Relaxed structures from a DFT study of interstitial O in InP (F-43m)

They can include metastable forms and reference structures, such as a clean host or a free molecule. Learned potentials proposed many of the starting structures, and made any amorphous part.

A periodic cell (In128OP128), relaxed in HSE06:
257
Lattice="-11.8042 11.8042 11.8042 11.8042 -11.8042 11.8042 11.8042 11.8042 -11.8042" pbc="T T T"
In 11.801 8.852 -8.854
In 8.858 11.807 -8.845
P 7.377 7.376 -7.379
P 10.331 10.328 -7.374
P 7.381 13.286 -7.371
In 8.851 8.853 -5.903
In 14.754 8.851 -5.904
In 5.904 11.807 -5.9
P 7.372 4.43 -4.426
P 4.432 7.371 -4.424
P 10.328 7.378 -4.429
P 7.378 10.329 -4.426
P 4.428 13.282 -4.424
In 11.795 2.964 -2.955
In 8.85 5.907 -2.955
In 14.766 5.9 -2.963
In 5.9 8.855 -2.952
In 11.804 8.854 -2.956
In 8.854 11.807 -2.953
In 17.709 2.95 -2.949
In 2.951 11.808 -2.949
In 5.903 14.758 -2.949
In 2.948 17.709 -2.948
P 13.26 1.506 -1.459
P 19.188 1.483 -1.469
P 4.424 4.423 -1.478
P 10.325 4.435 -1.48
P 16.236 4.429 -1.477
P 1.476 7.375 -1.476
P 7.377 7.381 -1.477
P 13.299 7.384 -1.495
P 4.428 10.332 -1.476
P 10.332 10.333 -1.48
P 1.474 13.283 -1.473
P 7.378 13.281 -1.476
P 4.424 16.231 -1.475
In 11.8 0.005 0.005
In 23.603 -0.001 0
In 8.858 2.94 -0.016
In 2.945 2.951 -0.005
In 14.761 2.965 0.006
In 0 5.903 0.001
In 5.908 5.894 -0.008
In 11.836 5.901 -0.032
In 2.948 8.857 -0.006
In 8.854 8.859 -0.007
In 0 11.805 0.002
In 5.904 11.805 0
In 2.951 14.755 0.002
In 5.901 17.704 0
In 2.945 20.654 -0.001
In 17.721 0.078 0.079
P 4.416 1.445 1.445
P 10.38 7.393 1.424
P 13.26 -1.46 1.506
P 19.188 -1.469 1.483
P -1.474 1.479 1.479
P 10.327 1.476 1.477
P 16.224 1.526 1.527
P 1.475 4.427 1.477
P 7.387 4.412 1.458
P 13.286 4.436 1.475
P -1.473 7.379 1.478
P 4.428 7.374 1.46
P 1.477 10.329 1.476
P 7.377 10.328 1.475
P 4.427 13.279 1.476
P 10.326 13.276 1.478
P 1.47 16.232 1.471
P 7.375 16.228 1.477
P 4.423 19.179 1.473
P 1.47 22.131 1.474
In 8.858 -0.016 2.94
In 5.909 2.896 2.897
In 11.824 2.941 2.942
In 2.95 5.917 2.938
In 8.942 5.882 2.859
In 5.903 8.836 2.939
In -2.951 11.805 2.95
In 0.001 14.753 2.948
In 2.947 17.704 2.948
In 11.795 -2.956 2.965
In 17.709 -2.949 2.951
In 2.945 -0.005 2.952
In 14.76 0.006 2.965
In -0.001 2.954 2.955
In 17.712 2.985 2.985
In -2.947 5.907 2.956
In 14.754 5.911 2.956
In 0.003 8.853 2.952
In 11.799 8.863 2.96
In 2.961 11.796 2.953
In 8.85 11.801 2.956
In 5.901 14.751 2.953
P 7.479 7.356 4.303
P 7.372 -4.426 4.431
P 4.424 -1.478 4.424
P 10.325 -1.48 4.435
P 16.236 -1.477 4.43
P 1.475 1.477 4.428
P 7.387 1.457 4.413
P 13.286 1.475 4.436
P -1.472 4.432 4.432
P 4.405 4.358 4.358
P 10.349 4.409 4.41
P 16.225 4.448 4.448
P -4.425 7.381 4.43
P 1.483 7.386 4.432
P 13.275 7.382 4.43
P -1.473 10.332 4.426
P 4.431 10.313 4.428
P 10.305 10.317 4.442
P 1.478 13.276 4.423
P 7.372 13.275 4.431
P -1.477 16.23 4.423
P 4.424 16.23 4.424
P 1.474 19.182 4.424
In 6.219 5.586 5.587
In 8.849 -2.955 5.907
In 14.766 -2.963 5.9
In 0 0.001 5.904
In 5.908 -0.009 5.895
In 11.836 -0.033 5.901
In 2.95 2.938 5.918
In 8.943 2.858 5.883
In -2.947 2.955 5.907
In 14.754 2.956 5.912
In -5.899 5.914 5.914
In 0.009 5.906 5.906
In 11.802 5.896 5.897
In 8.818 8.823 5.917
In -2.947 8.855 5.902
In 2.896 8.913 5.926
In -0.022 11.83 5.902
In 5.897 11.796 5.909
In 11.792 11.798 5.9
In -2.961 14.764 5.898
In 2.95 14.754 5.899
In 8.851 14.752 5.901
In -0.002 17.706 5.898
In 5.9 17.703 5.901
O 5.516 6.937 6.941
P 7.377 -7.379 7.377
P 4.431 -4.425 7.372
P 10.328 -4.43 7.378
P 1.476 -1.476 7.375
P 7.377 -1.478 7.381
P 13.3 -1.496 7.384
P 10.381 1.423 7.394
P -1.473 1.477 7.379
P 4.428 1.46 7.374
P 7.479 4.303 7.356
P -4.425 4.43 7.381
P 1.483 4.432 7.386
P 13.275 4.429 7.383
P -7.382 7.382 7.382
P -1.472 7.38 7.381
P 10.326 7.373 7.373
P -4.427 10.327 7.375
P 7.353 10.319 7.4
P 13.272 10.328 7.377
P 1.433 10.378 7.407
P -1.492 13.297 7.379
P 4.424 13.282 7.38
P 10.325 13.279 7.378
P 1.476 16.232 7.373
P 4.287 7.63 7.631
In 5.903 2.94 8.836
In 8.818 5.916 8.823
In -2.956 11.806 8.848
In 8.848 11.801 8.848
In -5.907 14.753 8.849
In 11.801 -8.854 8.852
In 8.851 -5.903 8.853
In 14.754 -5.904 8.852
In 5.9 -2.952 8.856
In 11.804 -2.956 8.854
In 2.949 -0.006 8.857
In 8.854 -0.008 8.86
In 0.003 2.952 8.853
In 11.799 2.96 8.863
In -2.947 5.902 8.855
In 2.895 5.926 8.914
In -5.901 8.851 8.851
In -0.021 8.867 8.868
In 11.796 8.853 8.853
In 2.928 11.846 8.872
In 5.852 9.033 9.033
P 10.33 -7.374 10.329
P 7.378 -4.426 10.33
P 4.428 -1.476 10.332
P 10.332 -1.481 10.333
P 1.477 1.475 10.329
P 7.377 1.475 10.328
P -1.474 4.426 10.332
P 4.431 4.428 10.313
P 10.305 4.442 10.317
P -4.427 7.374 10.328
P 7.353 7.4 10.319
P 13.272 7.377 10.329
P -7.385 10.319 10.319
P -1.491 10.34 10.34
P 10.322 10.329 10.329
P -4.432 13.275 10.321
P 1.432 7.406 10.379
P 4.367 10.467 10.468
In 8.858 -8.845 11.808
In 5.904 -5.9 11.807
In 8.854 -2.953 11.807
In 2.951 -2.949 11.808
In 0 0.002 11.805
In 5.904 0 11.806
In -2.951 2.949 11.806
In 2.961 2.952 11.796
In 8.85 2.956 11.801
In -0.022 5.902 11.831
In 5.897 5.909 11.796
In 11.792 5.899 11.798
In -2.956 8.847 11.807
In 8.848 8.848 11.802
In 2.928 8.871 11.847
In -5.902 11.784 11.785
P 7.381 -7.371 13.286
P 4.428 -4.424 13.282
P 1.474 -1.473 13.283
P 7.378 -1.476 13.281
P 4.427 1.475 13.279
P 10.326 1.478 13.277
P 1.478 4.422 13.277
P 7.371 4.431 13.275
P -1.492 7.378 13.298
P 4.424 7.38 13.282
P 10.325 7.378 13.28
P -4.432 10.32 13.276
In 5.903 -2.95 14.758
In 2.951 0.002 14.755
In 0.001 2.948 14.754
In 5.901 2.953 14.751
In -2.962 5.897 14.765
In 2.95 5.899 14.754
In 8.85 5.901 14.752
In -5.907 8.848 14.754
P 4.424 -1.476 16.231
P 1.47 1.47 16.232
P 7.375 1.477 16.228
P -1.476 4.423 16.231
P 4.424 4.424 16.23
P 1.476 7.373 16.232
In 2.948 -2.948 17.709
In 5.901 0 17.704
In 2.947 2.948 17.704
In -0.001 5.898 17.706
In 5.901 5.9 17.703
P 4.423 1.472 19.179
P 1.474 4.424 19.182
In 2.945 -0.001 20.654
P 1.47 1.474 22.131

A periodic cell (In128OP128), relaxed in DD-r2SCAN (10.3% exact exchange):
257
Lattice="-11.784 11.784 11.784 11.784 -11.784 11.784 11.784 11.784 -11.784" pbc="T T T"
In 8.843 11.787 -8.83
P 10.312 10.31 -7.361
P 7.368 13.263 -7.358
In 8.835 8.837 -5.893
In 14.728 8.836 -5.895
In 5.893 11.787 -5.89
P 7.359 4.421 -4.419
P 4.424 7.358 -4.417
P 10.31 7.365 -4.422
P 7.364 10.311 -4.419
P 4.419 13.259 -4.417
In 11.773 2.959 -2.95
In 14.741 5.889 -2.959
In 11.783 8.838 -2.951
In 17.678 2.944 -2.944
In 8.834 5.897 -2.95
In 5.889 8.84 -2.947
In 2.945 11.788 -2.945
In 8.838 11.786 -2.948
In 5.892 14.733 -2.945
In 2.942 17.678 -2.943
P 13.236 1.503 -1.458
P 19.155 1.48 -1.467
P 4.416 4.415 -1.476
P 10.306 4.427 -1.477
P 16.208 4.421 -1.475
P 1.473 7.362 -1.474
P 7.363 7.368 -1.475
P 13.277 7.371 -1.494
P 4.419 10.315 -1.474
P 10.313 10.315 -1.479
P 1.47 13.26 -1.471
P 7.365 13.258 -1.474
P 4.416 16.203 -1.473
In 11.78 0.004 0.004
In 23.562 -0.001 -0.001
In 2.94 2.946 -0.005
In 8.841 2.935 -0.016
In 14.735 2.959 0.005
In 0 5.893 0.001
In 5.897 5.884 -0.009
In 11.816 5.89 -0.034
In 2.943 8.842 -0.007
In 8.838 8.844 -0.008
In 0 11.785 0.001
In 5.894 11.785 0
In 2.945 14.729 0.002
In 5.891 17.673 -0.001
In 2.94 20.619 -0.001
In 17.691 0.081 0.082
P 4.408 1.445 1.445
P 10.363 7.381 1.42
P 13.236 -1.458 1.503
P 19.155 -1.467 1.481
P -1.473 1.476 1.476
P 10.309 1.473 1.474
P 16.196 1.526 1.526
P 1.472 4.42 1.474
P 7.372 4.405 1.456
P 13.263 4.428 1.472
P -1.472 7.366 1.474
P 4.419 7.361 1.456
P 1.474 10.311 1.472
P 7.364 10.31 1.471
P 4.419 13.255 1.473
P 10.308 13.253 1.476
P 1.467 16.204 1.467
P 7.362 16.2 1.474
P 4.415 19.146 1.47
P 1.467 22.093 1.471
In 17.678 -2.945 2.945
In 2.94 -0.005 2.946
In 8.841 -0.016 2.935
In -0.002 2.949 2.949
In 5.896 2.896 2.897
In 11.804 2.936 2.936
In 2.943 5.908 2.933
In 8.928 5.871 2.851
In 0.002 8.838 2.946
In 5.893 8.821 2.933
In -2.946 11.785 2.944
In 2.956 11.774 2.947
In 0.001 14.727 2.943
In 5.89 14.726 2.947
In 2.941 17.673 2.942
In -0.004 20.621 2.945
In 11.773 -2.951 2.959
In 14.735 0.005 2.959
In 17.681 2.982 2.982
In -2.942 5.897 2.95
In 14.728 5.901 2.951
In 11.777 8.848 2.956
In 8.835 11.78 2.951
P 7.467 7.343 4.293
P 7.359 -4.419 4.421
P 4.416 -1.476 4.415
P 10.306 -1.477 4.427
P 16.208 -1.475 4.421
P 1.472 1.474 4.42
P 7.372 1.456 4.405
P 13.263 1.472 4.428
P -1.47 4.424 4.424
P 4.394 4.358 4.359
P 10.33 4.401 4.402
P 16.196 4.442 4.442
P -4.417 7.368 4.422
P 1.478 7.373 4.423
P 13.251 7.37 4.422
P -1.471 10.314 4.418
P 4.425 10.294 4.419
P 10.285 10.298 4.436
P 1.476 13.252 4.415
P 7.358 13.252 4.423
P -1.474 16.202 4.415
P 4.416 16.202 4.416
P -4.42 19.147 4.418
P 1.471 19.148 4.416
In 6.211 5.581 5.581
In 8.834 -2.95 5.897
In 14.741 -2.959 5.889
In 0 0 5.893
In 5.897 -0.009 5.884
In 11.816 -0.034 5.891
In -2.942 2.95 5.897
In 2.943 2.933 5.909
In 8.928 2.851 5.872
In 14.728 2.951 5.901
In -5.89 5.905 5.905
In 0.008 5.895 5.895
In 11.78 5.886 5.886
In -2.942 8.84 5.892
In 8.799 8.807 5.908
In 2.896 8.892 5.913
In -0.02 11.807 5.892
In 5.886 11.775 5.899
In 11.771 11.777 5.889
In -2.956 14.738 5.887
In 2.944 14.728 5.888
In 8.835 14.726 5.89
In -0.002 17.675 5.888
In 5.89 17.672 5.889
O 5.54 6.943 6.943
P 7.466 4.293 7.344
P 4.424 -4.417 7.358
P 10.31 -4.422 7.365
P 1.473 -1.474 7.362
P 7.363 -1.475 7.368
P 13.277 -1.495 7.371
P 10.363 1.419 7.381
P -1.472 1.474 7.366
P 4.419 1.456 7.362
P -4.417 4.422 7.368
P 1.478 4.423 7.373
P 13.251 4.422 7.37
P -7.37 7.37 7.37
P -1.469 7.367 7.367
P 10.306 7.36 7.36
P -4.42 10.309 7.362
P 7.337 10.3 7.387
P 13.248 10.31 7.364
P 1.434 10.356 7.392
P -1.489 13.273 7.365
P 4.416 13.259 7.367
P 10.307 13.256 7.365
P 1.473 16.204 7.36
P 4.288 7.617 7.617
In 8.835 -5.893 8.837
In 14.728 -5.895 8.836
In 11.783 -2.951 8.838
In 5.889 -2.947 8.84
In 2.943 -0.007 8.842
In 8.838 -0.008 8.844
In 0.002 2.945 8.838
In 5.893 2.932 8.821
In 11.777 2.955 8.848
In -2.942 5.891 8.84
In 8.799 5.907 8.807
In -5.891 8.836 8.836
In 11.775 8.837 8.838
In -2.951 11.785 8.832
In 8.831 11.78 8.832
In -5.897 14.727 8.833
In 2.896 5.913 8.892
In -0.019 8.851 8.851
In 2.923 11.825 8.856
In 5.84 9.022 9.022
P 10.312 -7.361 10.311
P 7.364 -4.419 10.311
P 4.419 -1.474 10.315
P 10.313 -1.479 10.315
P 1.474 1.472 10.311
P 7.364 1.471 10.311
P -1.471 4.418 10.314
P 4.425 4.419 10.294
P 10.285 4.435 10.298
P -4.42 7.362 10.309
P 7.337 7.387 10.3
P 13.248 7.364 10.311
P -7.373 10.302 10.302
P -1.488 10.321 10.321
P 10.304 10.31 10.311
P -4.425 13.252 10.303
P 1.434 7.392 10.356
P 4.358 10.454 10.454
In 8.843 -8.83 11.787
In 5.893 -5.891 11.787
In 2.945 -2.945 11.788
In 8.838 -2.949 11.786
In 0 0.001 11.785
In 5.894 -0.001 11.785
In -2.946 2.944 11.785
In 2.956 2.947 11.775
In 8.835 2.951 11.78
In -0.02 5.892 11.808
In 5.886 5.899 11.776
In 11.771 5.889 11.778
In -2.951 8.832 11.786
In 8.831 8.832 11.781
In 2.923 8.856 11.825
In -5.892 11.766 11.766
P 7.368 -7.359 13.263
P 4.42 -4.417 13.259
P 1.47 -1.471 13.26
P 7.365 -1.475 13.258
P 4.419 1.472 13.256
P 10.308 1.475 13.253
P 1.476 4.414 13.253
P 7.358 4.423 13.252
P -1.489 7.365 13.273
P 4.416 7.367 13.259
P 10.307 7.365 13.256
P -4.425 10.303 13.252
In 5.892 -2.945 14.733
In 2.945 0.002 14.729
In 0.001 2.943 14.727
In 5.89 2.947 14.726
In -2.956 5.887 14.738
In 2.944 5.888 14.728
In 8.835 5.89 14.726
In -5.897 8.833 14.728
P 4.416 -1.473 16.203
P 1.467 1.467 16.204
P 7.362 1.474 16.2
P -1.474 4.415 16.202
P 4.416 4.416 16.202
P 1.473 7.36 16.204
In 2.942 -2.943 17.678
In 5.891 -0.001 17.673
In 2.941 2.942 17.674
In -0.002 5.888 17.676
In 5.89 5.889 17.672
P 4.415 1.469 19.146
P -4.42 4.417 19.147
P 1.471 4.416 19.149
In 2.94 -0.002 20.619
In -0.004 2.945 20.621
P 1.467 1.471 22.093

A periodic cell (In128OP128), relaxed in r2SCAN:
257
Lattice="-11.8135 11.8135 11.8135 11.8135 -11.8135 11.8135 11.8135 11.8135 -11.8135" pbc="T T T"
In 8.864 11.816 -8.852
P 10.338 10.336 -7.38
P 7.386 13.296 -7.377
In 8.857 8.859 -5.908
In 14.765 8.858 -5.909
In 5.907 11.816 -5.905
P 7.378 4.432 -4.43
P 4.435 7.376 -4.428
P 10.336 7.383 -4.433
P 7.383 10.337 -4.43
P 4.43 13.292 -4.428
In 11.803 2.967 -2.958
In 17.722 2.952 -2.952
In 8.855 5.911 -2.957
In 14.778 5.904 -2.967
In 5.904 8.862 -2.955
In 11.812 8.86 -2.959
In 2.952 11.817 -2.952
In 8.86 11.815 -2.956
In 5.907 14.769 -2.952
In 2.949 17.723 -2.951
P 13.269 1.507 -1.461
P 19.203 1.484 -1.471
P 4.427 4.426 -1.48
P 10.332 4.438 -1.48
P 16.248 4.432 -1.479
P 1.477 7.38 -1.478
P 7.381 7.386 -1.479
P 13.31 7.389 -1.498
P 4.43 10.341 -1.478
P 10.339 10.341 -1.483
P 1.474 13.294 -1.475
P 7.384 13.291 -1.478
P 4.427 16.244 -1.477
In 11.809 0.004 0.004
In 23.621 -0.001 -0.001
In 8.863 2.942 -0.016
In 2.947 2.953 -0.005
In 14.772 2.966 0.005
In -0.001 5.908 0
In 5.912 5.899 -0.009
In 11.846 5.905 -0.034
In 2.95 8.864 -0.007
In 8.86 8.866 -0.008
In -0.001 11.814 0.001
In 5.909 11.815 -0.001
In 2.953 14.766 0.002
In 5.905 17.717 -0.001
In 2.947 20.67 -0.001
In 17.736 0.083 0.083
P 4.419 1.449 1.449
P 10.389 7.399 1.423
P 13.269 -1.462 1.507
P 19.203 -1.471 1.484
P -1.477 1.479 1.48
P 10.334 1.477 1.477
P 16.236 1.531 1.531
P 1.475 4.431 1.478
P 7.39 4.416 1.46
P 13.296 4.439 1.475
P -1.476 7.384 1.478
P 4.43 7.38 1.46
P 1.478 10.337 1.476
P 7.383 10.336 1.474
P 4.43 13.289 1.476
P 10.333 13.286 1.479
P 1.47 16.244 1.471
P 7.38 16.24 1.477
P 4.426 19.194 1.473
P 1.471 22.148 1.475
In 8.863 -0.016 2.942
In 5.91 2.905 2.905
In 11.833 2.943 2.943
In 2.949 5.924 2.939
In 8.951 5.886 2.858
In 5.907 8.843 2.939
In 2.948 17.718 2.949
In 11.803 -2.958 2.967
In 17.722 -2.952 2.952
In 2.947 -0.005 2.954
In 14.772 0.005 2.967
In -0.002 2.957 2.957
In 17.725 2.99 2.99
In -2.95 5.911 2.958
In 14.765 5.916 2.958
In 0.002 8.86 2.953
In 11.806 8.87 2.964
In -2.954 11.814 2.952
In 2.963 11.804 2.954
In 8.857 11.81 2.958
In 0.001 14.764 2.951
In 5.905 14.763 2.955
In -0.004 20.672 2.952
P 7.485 7.362 4.303
P 7.378 -4.43 4.432
P 4.427 -1.48 4.426
P 10.332 -1.481 4.438
P 16.248 -1.479 4.432
P 1.475 1.477 4.431
P 7.39 1.46 4.416
P 13.296 1.475 4.439
P -1.474 4.435 4.435
P 4.403 4.371 4.371
P 10.356 4.412 4.413
P -4.429 7.386 4.433
P 1.481 7.391 4.434
P 13.284 7.388 4.433
P -1.475 10.34 4.429
P 4.436 10.32 4.43
P 10.309 10.323 4.447
P 1.48 13.285 4.426
P 7.377 13.285 4.434
P -1.478 16.242 4.426
P 4.427 16.242 4.427
P -4.431 19.195 4.429
P 1.475 19.196 4.427
P 16.236 4.453 4.454
In 6.226 5.594 5.594
In 8.855 -2.957 5.911
In 14.778 -2.967 5.904
In -0.001 0 5.908
In 5.912 -0.009 5.899
In 11.846 -0.034 5.905
In 2.949 2.939 5.924
In 8.951 2.858 5.886
In -2.95 2.957 5.912
In 14.765 2.958 5.916
In -5.904 5.92 5.92
In 0.008 5.91 5.91
In 11.809 5.901 5.901
In 8.82 8.828 5.923
In -2.949 8.862 5.907
In 2.906 8.911 5.927
In -0.019 11.836 5.907
In 5.901 11.805 5.913
In 11.8 11.807 5.903
In -2.963 14.774 5.902
In 2.952 14.765 5.903
In 8.857 14.763 5.905
In -0.002 17.719 5.903
In 5.905 17.716 5.904
O 5.573 6.969 6.968
P 4.435 -4.429 7.376
P 10.336 -4.434 7.383
P 1.477 -1.478 7.38
P 7.382 -1.479 7.387
P 13.31 -1.499 7.389
P 10.39 1.423 7.399
P -1.476 1.478 7.384
P 4.43 1.459 7.38
P 7.484 4.303 7.362
P -4.429 4.433 7.387
P 1.482 4.434 7.392
P 13.284 4.433 7.388
P -7.389 7.389 7.389
P -1.473 7.386 7.386
P 10.332 7.379 7.379
P -4.431 10.335 7.38
P 7.356 10.327 7.406
P 13.281 10.336 7.383
P 1.44 10.38 7.409
P -1.492 13.306 7.384
P 4.427 13.292 7.385
P 10.332 13.29 7.384
P 1.476 16.244 7.378
P 7.383 16.242 7.382
P 4.306 7.636 7.636
In 5.907 2.939 8.844
In 8.819 5.923 8.828
In 8.857 -5.908 8.859
In 14.765 -5.91 8.858
In 5.904 -2.955 8.862
In 11.812 -2.959 8.86
In 2.95 -0.007 8.864
In 8.86 -0.009 8.866
In 0.002 2.953 8.861
In 11.806 2.963 8.87
In -2.949 5.906 8.862
In 2.906 5.926 8.911
In -5.906 8.859 8.859
In -0.019 8.873 8.873
In 11.804 8.86 8.86
In -2.958 11.815 8.854
In 8.854 11.81 8.854
In 2.93 11.854 8.877
In -5.912 14.764 8.855
In 5.856 9.049 9.049
P 10.338 -7.38 10.336
P 7.383 -4.43 10.337
P 4.43 -1.478 10.341
P 10.339 -1.483 10.341
P 1.478 1.476 10.337
P 7.383 1.474 10.336
P -1.475 4.429 10.34
P 4.436 4.429 10.32
P 10.309 4.447 10.324
P -4.431 7.38 10.335
P 7.356 7.406 10.327
P 13.281 7.383 10.336
P -7.392 10.328 10.328
P -1.491 10.346 10.346
P 10.329 10.336 10.337
P -4.436 13.285 10.329
P 1.44 7.409 10.38
P 4.368 10.482 10.483
In 8.864 -8.852 11.817
In 5.907 -5.905 11.816
In 2.952 -2.952 11.818
In 8.86 -2.956 11.815
In -0.001 0.001 11.814
In 5.909 -0.001 11.815
In -2.954 2.952 11.814
In 2.963 2.954 11.804
In 8.857 2.958 11.81
In -0.019 5.907 11.836
In 5.901 5.913 11.805
In 11.8 5.903 11.807
In -2.958 8.854 11.815
In 8.854 8.854 11.811
In -5.907 11.796 11.796
In 2.93 8.877 11.855
P 7.386 -7.377 13.296
P 4.43 -4.428 13.292
P 1.474 -1.475 13.294
P 7.384 -1.478 13.291
P 4.43 1.476 13.289
P 10.333 1.479 13.287
P 1.48 4.425 13.285
P 7.377 4.434 13.285
P -1.492 7.383 13.306
P 4.427 7.385 13.292
P 10.332 7.383 13.29
P -4.436 10.328 13.285
In 5.907 -2.952 14.77
In 2.953 0.002 14.766
In 0.001 2.95 14.764
In 5.905 2.954 14.763
In -2.963 5.902 14.774
In 2.952 5.903 14.765
In 8.857 5.904 14.763
In -5.912 8.855 14.764
P 4.427 -1.477 16.244
P 1.47 1.471 16.244
P 7.38 1.477 16.24
P -1.478 4.426 16.242
P 4.427 4.426 16.243
P 1.476 7.378 16.244
In 2.949 -2.951 17.723
In 5.905 -0.001 17.718
In 2.948 2.949 17.718
In -0.002 5.902 17.72
In 5.905 5.904 17.716
P 4.426 1.473 19.194
P 1.475 4.427 19.196
In 2.947 -0.002 20.67
In -0.004 2.952 20.672
P 1.471 1.475 22.149
